Relaxed point defects in K5Ba3Hf4Bi4O24 (P-42m)

Each is one defect in a periodic cell, named by the atoms that it adds and removes. Nearby atoms may have rearranged, and its site needn't be the most stable one. Unless it was free, the lattice is the bulk crystal's, which may come from another functional.

One O vacancy (Ba6Bi8Hf8K10O47), relaxed in r2SCAN:
79
Lattice="-8.3277 -8.3277 0 0 8.3277 8.3414 -16.6555 16.6555 16.6828" pbc="T T T"
O -6.244 -4.241 1.88
O -8.265 -6.218 1.952
O -4.156 -2.098 2.032
O -2.112 -0.011 2.044
Bi -6.254 -2.081 2.104
Bi -2.067 2.073 2.106
K -8.374 -4.125 4.204
O -2.104 2.08 4.191
Bi -6.254 2.074 6.074
Bi -10.402 -2.074 6.236
O -10.443 0.014 6.305
O -4.182 6.228 6.317
O -8.288 2.106 6.429
O -6.247 4.102 6.519
O -10.438 2.124 8.329
O -6.212 6.245 8.329
O -14.558 2.097 8.357
Ba -12.483 4.173 8.361
Ba -8.401 4.234 8.353
O -10.442 6.213 8.357
K -8.339 8.317 8.361
Ba -4.147 8.318 8.361
O -12.498 2.086 10.332
O -14.569 4.157 10.332
O -16.648 2.118 10.392
O -10.408 4.175 10.376
O -12.48 6.247 10.376
O -8.337 6.2 10.392
Bi -14.582 6.26 10.448
O -10.455 8.318 10.392
O -6.21 8.335 10.392
Bi -10.409 10.402 10.446
Hf -6.263 10.392 10.417
Hf -10.396 6.26 10.491
O -6.212 10.443 12.441
K -20.773 4.21 12.549
K -16.689 4.19 12.476
K -12.46 4.196 12.47
O -14.575 6.224 12.532
O -10.407 6.249 12.509
K -16.697 8.286 12.542
K -12.453 8.282 12.545
K -8.359 8.297 12.475
O -10.432 10.408 12.528
O -14.546 10.437 12.57
Bi -18.73 6.253 14.571
Hf -14.588 6.284 14.572
O -18.782 8.344 14.64
O -14.541 8.32 14.625
Hf -18.699 10.395 14.572
O -16.664 10.443 14.625
Bi -14.581 10.402 14.64
Hf -10.415 10.393 14.57
O -8.311 14.529 14.64
O -12.485 10.413 14.686
O -14.57 12.499 14.686
O -10.408 12.476 14.657
O -12.507 14.575 14.657
O -18.738 10.444 16.67
Ba -16.666 12.508 16.703
Ba -20.754 12.557 16.696
O -18.776 14.535 16.699
O -14.532 14.545 16.671
K -16.719 16.592 16.692
Ba -12.421 16.582 16.695
O -20.896 10.411 18.562
O -14.546 16.718 18.635
O -18.754 12.5 18.714
O -16.667 14.544 18.726
Hf -18.719 14.592 18.824
Hf -14.583 18.728 19.02
O -18.735 14.576 20.845
K -20.793 16.622 20.818
O -22.903 14.551 20.869
Hf -22.918 14.568 22.912
O -18.755 20.801 22.999
O -16.641 22.868 22.988
O -22.877 16.695 23.111
O -20.881 18.736 23.201
